Relaxed structures from a DFT study of Hf(NMe2)4 adsorbed on GaN(0001), with OH on three in four of the top Ga atoms and H2O on the rest

They can include metastable forms and reference structures, such as a clean host or a free molecule. Learned potentials proposed many of the starting structures, and made any amorphous part.

A slab (C8Ga48H48HfN52O12), relaxed in r2SCAN+rVV10 with the first 57 atoms held:
169
Lattice="11.0056 0 0 -5.5028 9.5311 0 0 0 36" pbc="T T F"
H 1.828 0.011 5
H -0.904 1.588 5.001
H 1.827 3.166 5.001
H 7.331 3.188 5
H 4.599 4.765 5.001
H 7.33 6.343 5
H 1.828 6.365 5.001
H -0.904 7.942 5.001
H 1.827 9.52 5.001
N 7.339 0.003 6.021
N 4.586 1.588 5.954
N 10.085 1.588 6.021
N 1.836 3.18 6.021
N 7.339 3.174 6.02
N -0.917 4.766 5.954
N 4.582 4.765 6.021
N -3.667 6.357 6.02
N 1.836 6.351 6.021
N -0.921 7.942 6.021
N 4.586 7.942 5.954
N -3.667 9.528 6.02
Ga 3.708 0.068 6.604
Ga 0.917 1.588 6.64
Ga 6.341 1.589 6.604
Ga 3.708 3.109 6.604
Ga -1.795 3.245 6.604
Ga 0.839 4.766 6.604
Ga 6.42 4.765 6.64
Ga -1.795 6.286 6.604
Ga 3.708 6.422 6.604
Ga 0.917 7.942 6.64
Ga 6.342 7.943 6.604
Ga 3.708 9.463 6.603
N 3.668 0 8.56
N 9.171 0 8.56
N 0.917 1.589 8.56
N 6.42 1.589 8.56
N -1.834 3.177 8.56
N 3.668 3.177 8.56
N 0.917 4.766 8.56
N 6.42 4.766 8.56
N -1.834 6.354 8.56
N 3.668 6.354 8.56
N -4.586 7.943 8.56
N 0.917 7.943 8.56
Ga 1.834 0 9.198
Ga 7.337 0 9.198
Ga -0.917 1.589 9.198
Ga 4.586 1.589 9.198
Ga 1.834 3.177 9.198
Ga 7.337 3.177 9.198
Ga -0.917 4.766 9.198
Ga 4.586 4.766 9.198
Ga -3.668 6.354 9.198
Ga 1.834 6.354 9.198
Ga -0.917 7.943 9.198
Ga 4.586 7.943 9.198
N 1.838 0.002 11.125
N -0.917 1.607 11.141
N 1.84 3.181 11.136
N 7.335 3.171 11.145
N 4.59 4.769 11.143
N 7.339 6.334 11.143
N 1.828 6.358 11.141
N -0.919 7.94 11.145
N 4.584 7.945 11.132
N 1.827 9.526 11.138
N 4.594 1.592 11.154
N -0.919 4.765 11.15
Ga -4.578 7.938 11.75
Ga 3.667 0.001 11.786
Ga 9.169 0.011 11.757
Ga 0.927 1.59 11.771
Ga 6.431 1.582 11.81
Ga 3.671 3.183 11.796
Ga 9.159 3.191 11.81
Ga 6.418 4.747 11.809
Ga 0.916 4.764 11.793
Ga -1.832 6.351 11.803
Ga 3.664 6.356 11.776
Ga 0.912 7.943 11.804
N 3.654 0.006 13.727
N 9.181 0.016 13.687
N 0.937 1.589 13.695
N 3.675 3.193 13.746
N 0.92 4.763 13.733
N 3.666 6.374 13.722
N -4.575 7.935 13.674
N 0.904 7.942 13.747
N 6.446 1.566 13.769
N 9.15 3.197 13.779
N 6.417 4.726 13.756
N -1.837 6.352 13.758
Ga 4.607 7.956 14.247
Ga -0.899 1.596 14.303
Ga 4.58 1.589 14.342
Ga 7.33 6.345 14.34
Ga 1.821 0 14.355
Ga 1.839 3.176 14.366
Ga 7.332 3.158 14.445
Ga -0.908 4.782 14.412
Ga 4.582 4.782 14.398
Ga 1.832 6.351 14.371
Ga -0.935 7.959 14.385
Ga 1.863 9.503 14.397
O -0.725 1.609 16.126
O 4.647 1.65 16.18
O 1.658 3.14 16.209
O 4.618 5.008 16.225
O 7.079 6.338 16.156
O 1.97 6.426 16.218
O -1.101 8.132 16.215
O 4.743 8.225 16.176
O 2.226 9.251 16.211
O -3.922 9.385 16.197
H 0.181 1.914 16.325
O -0.772 4.882 16.261
H 6.154 6.025 16.28
H 5.623 8.738 16.32
H 6.207 2.471 16.391
O 7.096 2.936 16.374
H 1.898 8.354 16.424
H 3.946 8.79 16.372
H 4.654 0.729 16.487
H -0.105 4.218 16.5
H 3.794 5.467 16.466
H -3.266 8.738 16.502
H 2.47 2.783 16.592
H 1.279 5.859 16.586
H -0.873 7.286 16.623
H 7.609 5.414 17.349
H 9.417 1.444 17.419
H 6.485 0.315 18.16
H 4.756 0.317 18.395
N 9.197 1.58 18.45
H 5.552 5.2 18.376
N 7.662 5.183 18.383
H -2.348 7.027 18.391
H 3.66 2.421 18.535
H -0.582 3.311 18.544
H 0.295 1.782 18.558
Hf 7.464 2.969 18.56
H -1.285 5.625 18.553
H 2.874 9.177 18.593
H 6.286 6.763 18.691
C 5.695 0.679 18.826
N 5.698 2.133 18.908
C -0.601 2.287 18.931
C 6.372 5.693 18.904
C -2.242 6.043 18.859
H 4.581 9.289 19.042
C 9.113 0.261 19.102
C 4.411 2.658 19.299
H 4.443 3.74 19.421
H 5.808 0.21 19.816
H -2.288 6.154 19.94
H -0.589 2.303 20.018
H 6.311 5.517 19.979
H 8.837 0.387 20.151
H 4.079 2.222 20.253
N 7.81 3.17 20.614
H -1.406 4.31 20.587
H 6.158 2.013 21.232
C -2.132 3.897 21.285
C 6.962 2.609 21.654
H -2.53 4.73 21.887
H -1.584 3.247 21.986
H 7.543 1.97 22.337
H 6.513 3.4 22.278

A slab (C8Ga48H48HfN52O12), relaxed in r2SCAN+rVV10 with the first 57 atoms held:
169
Lattice="11.0056 0 0 -5.5028 9.5311 0 0 0 36" pbc="T T F"
H 1.828 0.011 5
H -0.904 1.588 5.001
H 1.827 3.166 5.001
H 7.331 3.188 5
H 4.599 4.765 5.001
H 7.33 6.343 5
H 1.828 6.365 5.001
H -0.904 7.942 5.001
H 1.827 9.52 5.001
N 7.339 0.003 6.021
N 4.586 1.588 5.954
N 10.085 1.588 6.021
N 1.836 3.18 6.021
N 7.339 3.174 6.02
N -0.917 4.766 5.954
N 4.582 4.765 6.021
N -3.667 6.357 6.02
N 1.836 6.351 6.021
N -0.921 7.942 6.021
N 4.586 7.942 5.954
N -3.667 9.528 6.02
Ga 3.708 0.068 6.604
Ga 0.917 1.588 6.64
Ga 6.341 1.589 6.604
Ga 3.708 3.109 6.604
Ga -1.795 3.245 6.604
Ga 0.839 4.766 6.604
Ga 6.42 4.765 6.64
Ga -1.795 6.286 6.604
Ga 3.708 6.422 6.604
Ga 0.917 7.942 6.64
Ga 6.342 7.943 6.604
Ga 3.708 9.463 6.603
N 3.668 0 8.56
N 9.171 0 8.56
N 0.917 1.589 8.56
N 6.42 1.589 8.56
N -1.834 3.177 8.56
N 3.668 3.177 8.56
N 0.917 4.766 8.56
N 6.42 4.766 8.56
N -1.834 6.354 8.56
N 3.668 6.354 8.56
N -4.586 7.943 8.56
N 0.917 7.943 8.56
Ga 1.834 0 9.198
Ga 7.337 0 9.198
Ga -0.917 1.589 9.198
Ga 4.586 1.589 9.198
Ga 1.834 3.177 9.198
Ga 7.337 3.177 9.198
Ga -0.917 4.766 9.198
Ga 4.586 4.766 9.198
Ga -3.668 6.354 9.198
Ga 1.834 6.354 9.198
Ga -0.917 7.943 9.198
Ga 4.586 7.943 9.198
N -0.913 1.603 11.133
N 1.836 3.174 11.142
N 7.338 3.162 11.146
N -0.918 4.774 11.142
N 4.587 4.769 11.141
N 7.339 6.339 11.134
N 1.828 6.356 11.14
N -0.913 7.939 11.145
N 4.584 7.955 11.134
N -3.665 9.525 11.128
N 7.326 0 11.153
N 4.593 1.59 11.156
Ga 9.169 0.022 11.77
Ga 0.919 1.575 11.775
Ga 6.421 1.587 11.835
Ga -1.831 3.191 11.801
Ga 3.671 3.178 11.781
Ga 6.428 4.749 11.783
Ga 0.911 4.765 11.788
Ga -1.837 6.355 11.806
Ga 3.664 6.368 11.762
Ga -4.579 7.932 11.762
Ga 0.914 7.938 11.814
Ga -1.834 9.527 11.789
N 9.182 0.041 13.703
N 0.932 1.565 13.703
N -1.829 3.204 13.738
N 3.671 3.197 13.745
N 6.418 4.728 13.714
N 0.918 4.757 13.733
N 3.675 6.388 13.707
N 6.422 7.923 13.692
N -1.844 9.526 13.721
N 6.416 1.577 13.822
N -1.855 6.357 13.752
N 0.918 7.922 13.765
Ga 1.824 3.164 14.292
Ga 4.595 4.79 14.278
Ga 4.599 7.981 14.262
Ga -0.9 1.625 14.361
Ga 4.555 1.578 14.394
Ga 7.358 3.172 14.437
Ga -0.915 4.781 14.423
Ga 1.847 6.337 14.386
Ga 7.31 6.338 14.369
Ga -0.934 7.945 14.393
Ga -3.671 9.508 14.369
Ga 1.861 9.503 14.399
O 4.159 1.632 16.2
O -0.555 1.756 16.158
O 1.863 2.87 16.203
O 7.698 3.447 16.223
O -0.612 5.103 16.207
O 4.554 5.068 16.195
O 2.173 6.099 16.191
O 6.944 6.218 16.179
O -0.982 8.179 16.215
O 4.674 8.216 16.187
O -3.941 9.336 16.195
O 2.277 9.345 16.189
H 2.682 2.295 16.386
H 1.011 2.375 16.412
H 3.665 5.525 16.395
H 5.355 5.65 16.39
H 3.847 8.74 16.416
H 5.532 8.729 16.381
H 7.333 5.37 16.466
H -3.315 8.683 16.543
H 4.184 0.728 16.551
H 1.424 5.623 16.583
H -0.851 7.312 16.627
H 9.704 2.079 16.681
H 1.585 8.883 16.677
H -1.315 4.779 16.788
H 7.175 3.026 16.93
H 5.799 1.042 17.94
H -2.499 7.165 18.203
H 4.87 3.364 18.262
H 0.724 1.46 18.411
H 0.519 3.211 18.499
H 7.363 0.658 18.659
H -0.145 6.144 18.684
C 6.444 1.226 18.807
H 7.109 6.278 18.793
N 6.74 2.64 18.953
C -2.866 6.545 19.031
C 0.379 2.281 19.054
C 5.523 3.418 19.141
N -2.05 5.363 19.224
H 5.759 4.475 19.311
N -1.01 2.1 19.424
H 4.459 9.513 19.354
C -0.679 5.722 19.548
H 5.92 0.827 19.692
Hf 8.479 3.44 19.69
H 1.036 2.303 19.939
H -0.107 4.846 19.88
H -2.87 7.169 19.938
H 4.951 3.065 20.013
C 9.803 0.81 20.062
H -0.639 6.463 20.36
H 8.788 0.708 20.459
H 10.496 0.666 20.904
H 6.904 1.771 21.663
N 8.074 3.518 21.687
H -1.867 5.284 22.088
C 7.311 2.498 22.372
C -2.436 4.513 22.613
H 6.46 2.931 22.921
H 7.921 1.946 23.105
H 7.748 5.013 23.147
H -1.777 4.071 23.376

A slab (C8Ga48H48HfN52O12), relaxed in r2SCAN+rVV10 with the first 57 atoms held:
169
Lattice="11.0056 0 0 -5.5028 9.5311 0 0 0 36" pbc="T T F"
H 1.828 0.011 5
H -0.904 1.588 5.001
H 1.827 3.166 5.001
H 7.331 3.188 5
H 4.599 4.765 5.001
H 7.33 6.343 5
H 1.828 6.365 5.001
H -0.904 7.942 5.001
H 1.827 9.52 5.001
N 7.339 0.003 6.021
N 4.586 1.588 5.954
N 10.085 1.588 6.021
N 1.836 3.18 6.021
N 7.339 3.174 6.02
N -0.917 4.766 5.954
N 4.582 4.765 6.021
N -3.667 6.357 6.02
N 1.836 6.351 6.021
N -0.921 7.942 6.021
N 4.586 7.942 5.954
N -3.667 9.528 6.02
Ga 3.708 0.068 6.604
Ga 0.917 1.588 6.64
Ga 6.341 1.589 6.604
Ga 3.708 3.109 6.604
Ga -1.795 3.245 6.604
Ga 0.839 4.766 6.604
Ga 6.42 4.765 6.64
Ga -1.795 6.286 6.604
Ga 3.708 6.422 6.604
Ga 0.917 7.942 6.64
Ga 6.342 7.943 6.604
Ga 3.708 9.463 6.603
N 3.668 0 8.56
N 9.171 0 8.56
N 0.917 1.589 8.56
N 6.42 1.589 8.56
N -1.834 3.177 8.56
N 3.668 3.177 8.56
N 0.917 4.766 8.56
N 6.42 4.766 8.56
N -1.834 6.354 8.56
N 3.668 6.354 8.56
N -4.586 7.943 8.56
N 0.917 7.943 8.56
Ga 1.834 0 9.198
Ga 7.337 0 9.198
Ga -0.917 1.589 9.198
Ga 4.586 1.589 9.198
Ga 1.834 3.177 9.198
Ga 7.337 3.177 9.198
Ga -0.917 4.766 9.198
Ga 4.586 4.766 9.198
Ga -3.668 6.354 9.198
Ga 1.834 6.354 9.198
Ga -0.917 7.943 9.198
Ga 4.586 7.943 9.198
N 1.84 0.008 11.133
N 4.589 1.595 11.142
N 1.824 3.165 11.131
N -0.923 4.761 11.143
N 4.595 4.77 11.139
N 7.339 6.34 11.142
N 1.824 6.351 11.135
N -0.906 7.946 11.137
N 4.587 7.951 11.14
N 1.838 9.526 11.147
N 10.078 1.591 11.152
N 7.336 3.182 11.15
Ga 3.676 0 11.783
Ga 0.907 1.582 11.795
Ga 6.425 1.587 11.789
Ga 3.656 3.185 11.766
Ga 9.165 3.184 11.81
Ga 0.912 4.753 11.782
Ga 6.422 4.761 11.817
Ga -1.825 6.36 11.786
Ga 3.661 6.359 11.761
Ga -4.573 7.943 11.764
Ga 0.922 7.941 11.804
Ga 3.668 9.53 11.804
N 3.687 0.007 13.724
N 0.887 1.569 13.735
N 6.431 1.581 13.731
N 3.638 3.202 13.699
N 0.909 4.739 13.711
N -1.813 6.372 13.716
N 3.658 6.362 13.689
N -4.556 7.945 13.685
N 9.159 3.184 13.779
N 6.417 4.753 13.794
N 0.939 7.938 13.754
N 3.672 9.516 13.779
Ga 4.578 1.613 14.307
Ga 4.558 4.77 14.312
Ga 1.83 6.324 14.347
Ga 4.629 7.914 14.315
Ga 10.074 1.58 14.378
Ga 1.806 3.161 14.389
Ga 7.341 3.156 14.426
Ga -0.911 4.786 14.382
Ga -3.639 6.373 14.365
Ga -0.906 7.956 14.395
Ga -3.655 9.527 14.357
Ga 1.835 9.529 14.392
O 4.651 1.988 16.105
O 4.864 7.572 16.125
O 1.88 0.154 16.187
O 1.816 2.932 16.218
O -0.809 5.071 16.185
O 4.313 5.06 16.227
O 1.946 6.014 16.172
O -3.648 6.539 16.181
O -0.745 8.129 16.229
O 7.357 0.081 16.283
O 9.894 1.629 16.274
O 7.209 2.916 16.31
H 3.307 5.245 16.342
H 4.651 6.02 16.332
H 5.812 7.631 16.35
H 1.85 1.963 16.372
H 3.831 2.441 16.368
H 6.239 2.747 16.371
H 1.145 5.525 16.439
H -2.823 6.196 16.545
H -2.903 9.139 16.538
H 1.09 9.056 16.537
H -0.386 2.201 16.578
H -0.69 7.231 16.59
H -1.186 4.364 16.767
H 4.116 8.936 17.117
H 5.528 1.282 17.43
H 2.557 7.627 17.745
H 0.42 0.273 17.914
Hf 8.252 1.628 17.88
H 7.501 4.805 18.053
N 3.929 9.182 18.093
N -1.857 3.513 18.262
H -1.952 5.625 18.28
N 5.936 1.418 18.368
H 5.458 3.489 18.374
C -2.55 4.75 18.579
C 3.177 7.99 18.563
H 4.091 2.41 18.681
H -0.01 2.574 18.702
H 0.038 4.329 18.723
H 0.526 8.862 18.68
C 5.297 9.308 18.654
H 3.873 7.189 18.829
H 5.724 8.315 18.83
C 5.155 2.571 18.878
C -0.588 3.461 18.976
C 5.589 0.213 19.143
H 4.502 0.076 19.16
H 2.553 8.213 19.423
H 10.807 0.341 19.581
H -2.73 4.871 19.657
H 5.298 2.677 19.949
N 8.345 1.374 19.985
H 7.32 3.229 20.081
H -0.719 3.441 20.068
H 5.966 0.307 20.159
H 3.814 9.112 20.615
C 7.74 2.465 20.727
C 8.768 0.43 20.999
H 6.928 2.106 21.383
H 8.469 2.962 21.388
H 7.909 0.032 21.569
H 9.417 0.926 21.74

A slab (C8Ga48H48HfN52O12), relaxed in r2SCAN+rVV10 with the first 57 atoms held:
169
Lattice="11.0056 0 0 -5.5028 9.5311 0 0 0 36" pbc="T T F"
H 1.828 0.011 5
H -0.904 1.588 5.001
H 1.827 3.166 5.001
H 7.331 3.188 5
H 4.599 4.765 5.001
H 7.33 6.343 5
H 1.828 6.365 5.001
H -0.904 7.942 5.001
H 1.827 9.52 5.001
N 7.339 0.003 6.021
N 4.586 1.588 5.954
N 10.085 1.588 6.021
N 1.836 3.18 6.021
N 7.339 3.174 6.02
N -0.917 4.766 5.954
N 4.582 4.765 6.021
N -3.667 6.357 6.02
N 1.836 6.351 6.021
N -0.921 7.942 6.021
N 4.586 7.942 5.954
N -3.667 9.528 6.02
Ga 3.708 0.068 6.604
Ga 0.917 1.588 6.64
Ga 6.341 1.589 6.604
Ga 3.708 3.109 6.604
Ga -1.795 3.245 6.604
Ga 0.839 4.766 6.604
Ga 6.42 4.765 6.64
Ga -1.795 6.286 6.604
Ga 3.708 6.422 6.604
Ga 0.917 7.942 6.64
Ga 6.342 7.943 6.604
Ga 3.708 9.463 6.603
N 3.668 0 8.56
N 9.171 0 8.56
N 0.917 1.589 8.56
N 6.42 1.589 8.56
N -1.834 3.177 8.56
N 3.668 3.177 8.56
N 0.917 4.766 8.56
N 6.42 4.766 8.56
N -1.834 6.354 8.56
N 3.668 6.354 8.56
N -4.586 7.943 8.56
N 0.917 7.943 8.56
Ga 1.834 0 9.198
Ga 7.337 0 9.198
Ga -0.917 1.589 9.198
Ga 4.586 1.589 9.198
Ga 1.834 3.177 9.198
Ga 7.337 3.177 9.198
Ga -0.917 4.766 9.198
Ga 4.586 4.766 9.198
Ga -3.668 6.354 9.198
Ga 1.834 6.354 9.198
Ga -0.917 7.943 9.198
Ga 4.586 7.943 9.198
N -0.913 1.602 11.133
N 1.836 3.175 11.143
N 7.337 3.163 11.145
N -0.917 4.771 11.142
N 4.585 4.771 11.141
N 7.338 6.34 11.13
N 1.825 6.359 11.145
N -0.911 7.94 11.145
N 4.583 7.955 11.135
N -3.667 9.527 11.127
N 4.593 1.592 11.154
N 1.823 9.529 11.155
Ga 9.168 0.023 11.773
Ga 0.919 1.577 11.776
Ga 6.421 1.586 11.833
Ga -1.833 3.188 11.799
Ga 3.672 3.178 11.783
Ga 0.912 4.765 11.789
Ga 6.427 4.752 11.781
Ga -1.838 6.354 11.798
Ga 3.663 6.369 11.764
Ga -4.579 7.932 11.76
Ga 0.914 7.942 11.825
Ga -1.835 9.528 11.784
N 9.181 0.04 13.709
N 0.93 1.569 13.704
N -1.834 3.197 13.736
N 3.673 3.196 13.749
N 6.418 4.735 13.711
N 0.92 4.756 13.738
N -1.855 6.351 13.737
N 3.671 6.389 13.71
N 6.425 7.921 13.689
N -1.845 9.529 13.712
N 6.416 1.574 13.813
N 0.914 7.93 13.788
Ga 1.827 3.164 14.3
Ga 4.597 4.792 14.277
Ga 4.602 7.98 14.259
Ga -0.903 1.624 14.369
Ga 4.559 1.575 14.39
Ga 7.351 3.172 14.428
Ga -0.92 4.777 14.408
Ga 1.845 6.337 14.392
Ga 7.316 6.34 14.375
Ga -0.95 7.942 14.387
Ga -3.671 9.51 14.362
Ga 1.862 9.512 14.418
O -0.496 1.79 16.147
O 4.194 1.607 16.201
O 1.879 2.857 16.214
O 7.631 3.431 16.22
O -0.72 5.061 16.211
O 4.584 5.08 16.194
O 2.17 6.117 16.199
O 6.954 6.221 16.188
O -1.144 8.127 16.201
O 4.708 8.22 16.181
O -3.918 9.312 16.186
O 2.319 9.443 16.21
H 2.696 2.282 16.39
H 1.021 2.354 16.408
H 3.71 5.542 16.408
H 5.4 5.661 16.369
H 5.596 8.698 16.364
H 3.91 8.773 16.424
H 4.206 0.698 16.541
H 7.348 5.373 16.473
H -3.251 8.684 16.51
H 1.432 5.636 16.605
H -1.057 7.255 16.615
H -1.288 4.449 16.696
H 9.802 1.841 16.81
H 1.702 8.935 16.75
H 7.059 2.986 16.867
H 0.459 0.688 18.193
H 0.943 7.635 18.202
H 0.148 9.214 18.196
H 4.523 2.93 18.33
H 6.111 4.875 18.35
H 0.089 3.22 18.402
C 0.644 8.483 18.84
H 7.774 4.605 18.867
H 4.734 9.153 18.883
C -0.252 0.575 19.02
N 6.519 2.921 19.048
N 9.799 1.67 19.069
C 6.734 4.356 19.087
C 5.103 2.611 19.204
H 4.946 1.532 19.316
C -0.54 2.946 19.261
H -1.269 3.751 19.401
H -0.113 8.097 19.541
N 1.779 9.062 19.518
Hf 7.85 1.486 19.653
H 2.856 7.256 19.757
H 0.335 0.512 19.951
H 4.679 3.101 20.094
H 6.483 4.774 20.074
H 0.106 2.933 20.152
C 2.451 8.087 20.355
H 3.287 8.542 20.894
H 1.773 7.655 21.106
N 8.059 1.9 21.636
H 10.009 1.135 21.798
H 6.15 2.754 21.846
C 9.217 1.55 22.427
C 7.019 2.489 22.452
H -1.373 2.428 22.945
H 7.368 3.407 22.951
H 8.977 0.804 23.201
H 6.68 1.802 23.242

A slab (C8Ga48H48HfN52O12), relaxed in r2SCAN+rVV10 with the first 57 atoms held:
169
Lattice="11.0056 0 0 -5.5028 9.5311 0 0 0 36" pbc="T T F"
H 1.828 0.011 5
H -0.904 1.588 5.001
H 1.827 3.166 5.001
H 7.331 3.188 5
H 4.599 4.765 5.001
H 7.33 6.343 5
H 1.828 6.365 5.001
H -0.904 7.942 5.001
H 1.827 9.52 5.001
N 7.339 0.003 6.021
N 4.586 1.588 5.954
N 10.085 1.588 6.021
N 1.836 3.18 6.021
N 7.339 3.174 6.02
N -0.917 4.766 5.954
N 4.582 4.765 6.021
N -3.667 6.357 6.02
N 1.836 6.351 6.021
N -0.921 7.942 6.021
N 4.586 7.942 5.954
N -3.667 9.528 6.02
Ga 3.708 0.068 6.604
Ga 0.917 1.588 6.64
Ga 6.341 1.589 6.604
Ga 3.708 3.109 6.604
Ga -1.795 3.245 6.604
Ga 0.839 4.766 6.604
Ga 6.42 4.765 6.64
Ga -1.795 6.286 6.604
Ga 3.708 6.422 6.604
Ga 0.917 7.942 6.64
Ga 6.342 7.943 6.604
Ga 3.708 9.463 6.603
N 3.668 0 8.56
N 9.171 0 8.56
N 0.917 1.589 8.56
N 6.42 1.589 8.56
N -1.834 3.177 8.56
N 3.668 3.177 8.56
N 0.917 4.766 8.56
N 6.42 4.766 8.56
N -1.834 6.354 8.56
N 3.668 6.354 8.56
N -4.586 7.943 8.56
N 0.917 7.943 8.56
Ga 1.834 0 9.198
Ga 7.337 0 9.198
Ga -0.917 1.589 9.198
Ga 4.586 1.589 9.198
Ga 1.834 3.177 9.198
Ga 7.337 3.177 9.198
Ga -0.917 4.766 9.198
Ga 4.586 4.766 9.198
Ga -3.668 6.354 9.198
Ga 1.834 6.354 9.198
Ga -0.917 7.943 9.198
Ga 4.586 7.943 9.198
N -0.914 1.603 11.132
N 1.835 3.175 11.146
N 7.335 3.161 11.14
N -0.915 4.774 11.144
N 4.585 4.771 11.139
N 7.341 6.343 11.132
N 1.825 6.356 11.145
N -0.91 7.944 11.146
N 4.585 7.954 11.135
N -3.669 9.528 11.131
N 4.59 1.591 11.151
N 1.826 9.523 11.151
Ga 3.666 -0.001 11.786
Ga 9.169 0.021 11.774
Ga 0.915 1.579 11.78
Ga 6.421 1.577 11.821
Ga -1.835 3.19 11.793
Ga 3.672 3.179 11.781
Ga 0.914 4.765 11.798
Ga 6.428 4.753 11.774
Ga -1.834 6.359 11.8
Ga 3.662 6.368 11.765
Ga -4.58 7.932 11.765
Ga 0.915 7.938 11.827
N 3.655 0.005 13.718
N 9.183 0.039 13.707
N 0.923 1.572 13.715
N -1.839 3.203 13.726
N 3.675 3.198 13.747
N 6.423 4.736 13.7
N -1.848 6.366 13.742
N 3.672 6.385 13.707
N 6.426 7.92 13.699
N 6.416 1.559 13.79
N 0.921 4.753 13.754
N 0.914 7.921 13.788
Ga 1.83 3.16 14.305
Ga 4.604 4.793 14.274
Ga 4.599 7.975 14.265
Ga -0.909 1.628 14.371
Ga 4.568 1.579 14.377
Ga 7.348 3.164 14.399
Ga -0.931 4.784 14.403
Ga 1.847 6.335 14.415
Ga 7.324 6.336 14.367
Ga -0.942 7.953 14.4
Ga -3.674 9.512 14.364
Ga 1.862 9.503 14.419
O 4.264 1.659 16.208
O -0.665 1.894 16.177
O 1.97 2.824 16.221
O 7.505 3.238 16.223
O -0.874 5.12 16.202
O 4.663 5.067 16.182
O 2.304 6.156 16.186
O 6.983 6.22 16.185
O -1.092 8.236 16.208
O 4.68 8.227 16.183
O -3.943 9.41 16.193
O 2.358 9.388 16.187
H 2.844 2.289 16.367
H 3.812 5.569 16.403
H 5.515 5.612 16.352
H 5.527 8.742 16.384
H 3.833 8.754 16.386
H 1.196 2.276 16.488
H 7.51 5.479 16.528
H 4.302 0.753 16.56
H 9.48 2.065 16.589
H -3.265 8.821 16.558
H 6.713 2.899 16.656
H -0.806 4.294 16.695
H -1.045 7.404 16.699
H 1.613 5.898 16.816
H 1.749 9.012 16.843
H 6.871 1.345 18.093
H 2.954 4.347 18.226
H -1.98 5.971 18.288
H -3.091 7.333 18.332
H 0.51 3.689 18.375
H 8.988 0.137 18.491
H 5.353 0.655 18.69
H 3.43 5.933 18.84
C 6.416 0.77 18.91
C -2.409 6.731 18.947
C 2.778 5.076 19.027
N 1.388 5.49 19.083
N 1.552 9.005 19.051
C 0.507 4.346 19.257
C 2.974 9.149 19.314
H -0.528 4.665 19.422
H 3.453 8.172 19.434
N -1.376 7.546 19.546
H -3.025 6.223 19.706
Hf 0.634 7.29 19.699
H -2.533 9.312 19.698
H 6.516 1.377 19.825
H 3.093 4.607 19.972
H 0.805 3.729 20.119
H 8.662 0.194 20.233
C -1.948 8.624 20.328
H -1.167 9.217 20.818
H -2.616 8.248 21.118
N 1.121 7.342 21.677
H 1.068 9.438 21.815
H 1.295 5.26 21.905
C 1.341 6.174 22.502
C 1.188 8.559 22.454
H 2.328 6.203 22.988
H 2.157 8.657 22.967
H 0.407 8.599 23.23
H 0.59 6.09 23.302
